Relaxed structures from a DFT study of Si3H8 adsorbed on Ni/Si-terminated NiSi(010) (axes b < a < c)

They can include metastable forms and reference structures, such as a clean host or a free molecule. Learned potentials proposed many of the starting structures, and made any amorphous part.

A slab (H8Ni40Si43), relaxed in rev-vdW-DF2 with the first 32 atoms held:
91
Lattice="11.2008 0 0 -5.6004 10.3126 0 0 0 25" pbc="T T F"
Ni 1.742 0.04 6
Ni 7.342 0.04 6
Si -0.473 0.931 6
Si 5.128 0.931 6
Ni 1.058 2.618 6
Ni 6.659 2.618 6
Si 3.273 3.509 6
Si 8.873 3.509 6
Ni 1.742 5.196 6
Ni 7.343 5.196 6
Si -0.473 6.087 6
Si 5.128 6.087 6
Ni 1.058 7.774 6
Ni 6.659 7.774 6
Si -2.328 8.666 6
Si 3.273 8.666 6
Si 2.328 1.647 7.682
Si 7.928 1.647 7.682
Ni -1.058 2.538 7.682
Ni 4.542 2.538 7.682
Si 0.473 4.225 7.682
Si 6.073 4.225 7.682
Ni -1.742 5.117 7.682
Ni 3.858 5.117 7.682
Si -3.273 6.803 7.682
Si 2.328 6.803 7.682
Ni -1.058 7.695 7.682
Ni 4.542 7.695 7.682
Si 0.473 9.382 7.682
Si 6.073 9.382 7.682
Ni -1.742 10.273 7.682
Ni 3.858 10.273 7.682
Ni 1.744 0.05 9.334
Si -0.472 0.928 9.349
Si 5.146 0.957 9.343
Ni 1.744 5.198 9.348
Si -0.467 6.109 9.349
Si 5.171 6.063 9.335
Si -2.339 8.661 9.346
Si 3.238 8.711 9.319
Ni 7.336 0.075 9.358
Ni 1.061 2.624 9.35
Ni 6.665 2.637 9.367
Si 3.276 3.507 9.352
Si 8.855 3.51 9.352
Ni 7.353 5.202 9.355
Ni 1.053 7.805 9.377
Ni 6.67 7.782 9.361
Ni 4.55 7.724 10.896
Si 2.326 1.64 11.03
Ni -1.075 2.522 10.993
Si 0.452 4.219 11.021
Ni 3.893 5.106 11.008
Ni -1.752 5.15 11.025
Si 2.36 6.78 11.001
Ni -1.086 7.714 11.048
Si 6.087 9.404 11.026
Ni -1.738 10.288 10.97
Si 7.885 1.617 11.117
Ni 4.558 2.545 11.063
Si 6.12 4.183 11.105
Si -3.303 6.771 11.087
Si 0.465 9.417 11.076
Ni 3.867 10.282 11.072
Ni 1.09 7.79 12.527
Ni 1.763 0.089 12.597
Ni 1.04 2.659 12.566
Si 3.161 3.485 12.64
Si 8.882 3.532 12.592
Ni 1.743 5.23 12.552
Si 5.129 6.17 12.584
Ni 6.636 7.842 12.575
Si 3.231 8.587 12.61
Si -0.371 0.9 12.676
Si 5.116 0.911 12.674
Si -0.377 6.072 12.651
Si -2.403 8.668 12.671
Ni 7.286 0.03 12.791
Ni 7.277 5.186 12.788
Ni 6.747 2.598 12.926
H 7.42 5.508 14.402
H 1.96 10.083 14.37
Si 7.463 1.37 14.734
Si 6.707 4.054 14.758
H 8.855 1.618 15.227
H 4.071 5.769 15.527
H 3.759 3.376 15.803
H 7.718 3.741 15.831
H 6.561 1.223 15.92
Si 4.726 4.502 15.972
H 5.086 4.622 17.418

A slab (H8Ni40Si43), relaxed in rev-vdW-DF2 with the first 32 atoms held:
91
Lattice="11.2008 0 0 -5.6004 10.3126 0 0 0 25" pbc="T T F"
Ni 1.742 0.04 6
Ni 7.342 0.04 6
Si -0.473 0.931 6
Si 5.128 0.931 6
Ni 1.058 2.618 6
Ni 6.659 2.618 6
Si 3.273 3.509 6
Si 8.873 3.509 6
Ni 1.742 5.196 6
Ni 7.343 5.196 6
Si -0.473 6.087 6
Si 5.128 6.087 6
Ni 1.058 7.774 6
Ni 6.659 7.774 6
Si -2.328 8.666 6
Si 3.273 8.666 6
Si 2.328 1.647 7.682
Si 7.928 1.647 7.682
Ni -1.058 2.538 7.682
Ni 4.542 2.538 7.682
Si 0.473 4.225 7.682
Si 6.073 4.225 7.682
Ni -1.742 5.117 7.682
Ni 3.858 5.117 7.682
Si -3.273 6.803 7.682
Si 2.328 6.803 7.682
Ni -1.058 7.695 7.682
Ni 4.542 7.695 7.682
Si 0.473 9.382 7.682
Si 6.073 9.382 7.682
Ni -1.742 10.273 7.682
Ni 3.858 10.273 7.682
Ni 1.744 0.05 9.333
Si -0.473 0.929 9.348
Si 5.148 0.957 9.341
Ni 1.061 2.625 9.348
Si 5.169 6.062 9.338
Si -2.34 8.659 9.345
Si 3.236 8.711 9.317
Ni 7.335 0.075 9.358
Ni 6.665 2.638 9.366
Si 3.277 3.51 9.353
Si 8.856 3.511 9.352
Ni 1.744 5.198 9.351
Ni 7.353 5.202 9.355
Si -0.469 6.108 9.351
Ni 1.053 7.804 9.376
Ni 6.67 7.781 9.363
Ni 4.55 7.73 10.892
Si 2.326 1.642 11.028
Ni -1.077 2.521 10.995
Si 0.45 4.215 11.022
Ni -1.753 5.148 11.03
Ni 3.895 5.105 11.021
Si 2.361 6.781 11.005
Ni -1.084 7.713 11.047
Si 6.088 9.409 11.024
Ni -1.739 10.287 10.963
Si 7.881 1.616 11.118
Ni 4.558 2.541 11.059
Si 6.119 4.182 11.104
Si -3.3 6.771 11.087
Si 0.465 9.417 11.075
Ni 3.866 10.283 11.071
Ni 1.743 5.224 12.549
Ni 1.091 7.791 12.532
Ni 1.764 0.091 12.596
Ni 1.039 2.656 12.567
Si 3.162 3.476 12.644
Si 8.872 3.526 12.592
Si -0.373 6.072 12.649
Si 5.139 6.183 12.573
Ni 6.641 7.849 12.572
Si 3.231 8.59 12.611
Si -0.373 0.9 12.678
Si 5.107 0.905 12.675
Si -2.396 8.674 12.671
Ni 7.284 0.032 12.791
Ni 7.276 5.187 12.789
Ni 6.733 2.597 12.922
H 7.421 5.493 14.407
H 1.972 10.091 14.369
Si 7.449 1.376 14.734
Si 6.667 4.057 14.748
H 8.835 1.64 15.237
H 3.829 5.559 15.29
H 7.65 3.731 15.845
H 6.54 1.218 15.913
Si 4.692 4.538 15.956
H 3.908 3.277 16.129
H 5.093 5.053 17.302

A slab (H8Ni40Si43), relaxed in rev-vdW-DF2 with the first 32 atoms held:
91
Lattice="11.2008 0 0 -5.6004 10.3126 0 0 0 25" pbc="T T F"
Ni 1.742 0.04 6
Ni 7.342 0.04 6
Si -0.473 0.931 6
Si 5.128 0.931 6
Ni 1.058 2.618 6
Ni 6.659 2.618 6
Si 3.273 3.509 6
Si 8.873 3.509 6
Ni 1.742 5.196 6
Ni 7.343 5.196 6
Si -0.473 6.087 6
Si 5.128 6.087 6
Ni 1.058 7.774 6
Ni 6.659 7.774 6
Si -2.328 8.666 6
Si 3.273 8.666 6
Si 2.328 1.647 7.682
Si 7.928 1.647 7.682
Ni -1.058 2.538 7.682
Ni 4.542 2.538 7.682
Si 0.473 4.225 7.682
Si 6.073 4.225 7.682
Ni -1.742 5.117 7.682
Ni 3.858 5.117 7.682
Si -3.273 6.803 7.682
Si 2.328 6.803 7.682
Ni -1.058 7.695 7.682
Ni 4.542 7.695 7.682
Si 0.473 9.382 7.682
Si 6.073 9.382 7.682
Ni -1.742 10.273 7.682
Ni 3.858 10.273 7.682
Si 5.171 0.872 9.319
Si -0.468 0.975 9.336
Ni 6.676 2.623 9.313
Ni 1.046 2.654 9.337
Si 3.219 3.549 9.299
Ni 7.366 5.214 9.347
Si 3.236 8.647 9.346
Ni 7.336 0.032 9.38
Ni 1.745 0.053 9.366
Si 8.886 3.517 9.359
Ni 1.721 5.226 9.383
Si -0.47 6.076 9.357
Si 5.139 6.112 9.352
Ni 1.047 7.774 9.368
Ni 6.674 7.789 9.406
Si -2.324 8.665 9.355
Ni 4.573 2.522 10.796
Ni 9.427 0.003 10.956
Si 2.346 1.681 11.018
Si 7.888 1.68 11.04
Si 6.069 4.227 10.976
Ni 3.864 5.132 11.007
Ni -1.046 7.669 11.048
Ni 4.476 7.715 11.041
Si 5.994 9.411 10.987
Ni -1.714 10.278 11.036
Ni -1.081 2.541 11.083
Si 0.509 4.166 11.122
Ni -1.708 5.089 11.059
Si -3.208 6.788 11.074
Si 2.282 6.787 11.135
Si 0.481 9.312 11.122
Ni 1.681 0.108 12.483
Ni 6.642 7.852 12.469
Ni 7.303 0.133 12.592
Ni 6.571 2.692 12.577
Si 3.444 3.381 12.554
Ni 7.315 5.218 12.557
Si -0.371 6.042 12.648
Si 5.23 6.087 12.601
Si -2.416 8.727 12.647
Si -0.442 0.903 12.667
Si 5.119 0.976 12.661
Si 8.74 3.479 12.699
Ni 1.839 5.096 12.729
Si 3.216 8.757 12.661
Ni 1.183 2.606 12.794
Ni 1.117 7.795 12.81
H -1.758 8.73 13.989
H 2.356 5.442 14.203
H 0.908 2.478 14.39
H 0.738 7.826 14.645
Si 1.719 3.904 14.723
Si -0.375 6.737 14.881
H 2.949 3.393 15.41
H -1.546 7.446 15.475
Si 0.333 4.993 16.256
H -0.89 4.237 16.674
H 1.096 5.43 17.467

A slab (H8Ni40Si43), relaxed in rev-vdW-DF2 with the first 32 atoms held:
91
Lattice="11.2008 0 0 -5.6004 10.3126 0 0 0 25" pbc="T T F"
Ni 1.742 0.04 6
Ni 7.342 0.04 6
Si -0.473 0.931 6
Si 5.128 0.931 6
Ni 1.058 2.618 6
Ni 6.659 2.618 6
Si 3.273 3.509 6
Si 8.873 3.509 6
Ni 1.742 5.196 6
Ni 7.343 5.196 6
Si -0.473 6.087 6
Si 5.128 6.087 6
Ni 1.058 7.774 6
Ni 6.659 7.774 6
Si -2.328 8.666 6
Si 3.273 8.666 6
Si 2.328 1.647 7.682
Si 7.928 1.647 7.682
Ni -1.058 2.538 7.682
Ni 4.542 2.538 7.682
Si 0.473 4.225 7.682
Si 6.073 4.225 7.682
Ni -1.742 5.117 7.682
Ni 3.858 5.117 7.682
Si -3.273 6.803 7.682
Si 2.328 6.803 7.682
Ni -1.058 7.695 7.682
Ni 4.542 7.695 7.682
Si 0.473 9.382 7.682
Si 6.073 9.382 7.682
Ni -1.742 10.273 7.682
Ni 3.858 10.273 7.682
Si -0.448 0.925 9.348
Si 3.251 3.483 9.336
Si 8.863 3.542 9.341
Ni 1.741 5.199 9.329
Si -0.467 6.081 9.347
Si 5.161 6.114 9.325
Ni 1.056 7.784 9.338
Si 3.273 8.675 9.349
Ni 1.748 0.047 9.364
Ni 7.347 0.05 9.355
Si 5.138 0.947 9.352
Ni 1.063 2.622 9.371
Ni 6.661 2.647 9.384
Ni 7.347 5.218 9.351
Ni 6.665 7.8 9.359
Si -2.345 8.669 9.353
Ni 3.852 5.115 10.903
Si 7.956 1.634 11.026
Ni -1.059 2.567 10.98
Ni 4.522 2.559 11.041
Si 0.497 4.242 11.038
Si 2.333 6.806 11.008
Ni -1.075 7.676 10.992
Ni 4.542 7.7 11.031
Si 0.471 9.348 11.027
Ni -1.732 10.281 11.036
Ni 3.895 10.281 11.022
Si 2.318 1.608 11.088
Si 6.075 4.275 11.077
Ni -1.72 5.127 11.073
Si -3.313 6.749 11.082
Si 6.096 9.369 11.101
Ni 6.671 2.66 12.549
Ni 7.361 0.06 12.557
Si 5.256 0.913 12.601
Si -0.431 0.969 12.647
Ni 1.059 2.682 12.582
Si 8.779 3.485 12.625
Ni 1.79 5.256 12.59
Ni 1.08 7.809 12.581
Si -2.386 8.628 12.596
Ni 1.721 0.054 12.725
Si 3.216 3.515 12.671
Si 5.021 6.015 12.655
Si -0.354 6.075 12.666
Ni 6.622 7.73 12.722
Si 3.205 8.634 12.668
Ni 7.264 5.24 12.825
H 6.224 8.126 14.217
H 7.864 5.308 14.351
H 1.828 0.26 14.472
Si 7.154 6.759 14.729
H 4.159 0.683 15.117
H -0.963 7.557 15.543
Si -2.685 10.269 15.53
H 6.143 6.283 15.726
Si -2.362 7.955 15.886
H 2.362 0.621 16.756
H -2.542 7.723 17.36

A slab (H8Ni40Si43), relaxed in rev-vdW-DF2 with the first 32 atoms held:
91
Lattice="11.2008 0 0 -5.6004 10.3126 0 0 0 25" pbc="T T F"
Ni 1.742 0.04 6
Ni 7.342 0.04 6
Si -0.473 0.931 6
Si 5.128 0.931 6
Ni 1.058 2.618 6
Ni 6.659 2.618 6
Si 3.273 3.509 6
Si 8.873 3.509 6
Ni 1.742 5.196 6
Ni 7.343 5.196 6
Si -0.473 6.087 6
Si 5.128 6.087 6
Ni 1.058 7.774 6
Ni 6.659 7.774 6
Si -2.328 8.666 6
Si 3.273 8.666 6
Si 2.328 1.647 7.682
Si 7.928 1.647 7.682
Ni -1.058 2.538 7.682
Ni 4.542 2.538 7.682
Si 0.473 4.225 7.682
Si 6.073 4.225 7.682
Ni -1.742 5.117 7.682
Ni 3.858 5.117 7.682
Si -3.273 6.803 7.682
Si 2.328 6.803 7.682
Ni -1.058 7.695 7.682
Ni 4.542 7.695 7.682
Si 0.473 9.382 7.682
Si 6.073 9.382 7.682
Ni -1.742 10.273 7.682
Ni 3.858 10.273 7.682
Si -0.478 0.929 9.345
Si 5.17 0.945 9.332
Si 3.263 3.523 9.327
Ni 1.736 5.208 9.326
Ni 7.365 5.206 9.339
Si 5.175 6.077 9.317
Si 3.246 8.691 9.331
Ni 1.724 0.044 9.401
Ni 7.352 0.07 9.366
Ni 1.051 2.622 9.36
Ni 6.678 2.637 9.364
Si 8.869 3.51 9.362
Si -0.478 6.101 9.351
Ni 1.048 7.802 9.367
Ni 6.665 7.783 9.367
Si -2.343 8.651 9.35
Ni 4.524 7.688 10.943
Si 2.403 1.685 10.999
Ni -1.074 2.523 11.028
Ni 4.571 2.572 10.983
Si 0.466 4.236 11.017
Ni 3.896 5.131 10.964
Si 2.331 6.766 10.997
Ni -1.08 7.692 11.046
Ni -1.715 10.266 10.955
Si 7.894 1.63 11.132
Si 6.113 4.25 11.057
Ni -1.74 5.123 11.051
Si -3.299 6.741 11.089
Si 0.489 9.389 11.081
Si 6.035 9.354 11.057
Ni 3.853 10.275 11.063
Ni 1.799 0.088 12.486
Ni 1.143 2.705 12.531
Ni 1.072 7.769 12.547
Si 5.161 0.917 12.595
Si -0.289 0.978 12.594
Ni 1.764 5.227 12.569
Ni 6.626 7.79 12.583
Si -2.422 8.634 12.648
Si 3.197 8.55 12.62
Ni 6.608 2.683 12.718
Si 3.264 3.526 12.658
Si 8.886 3.503 12.668
Si -0.379 6.045 12.681
Si 5.101 6.101 12.66
Ni 7.357 0.041 12.829
Ni 7.274 5.185 12.807
H 10.213 0.92 14.055
H 5.98 2.65 14.203
H 7.652 5.402 14.38
H 1.454 10.263 14.391
Si 8.64 0.567 14.636
Si 6.902 3.944 14.751
H 3.606 9.774 15.482
H 5.824 4.449 15.665
Si 8.489 2.599 15.861
H -1.346 3.2 15.992
H 8.006 2.276 17.25
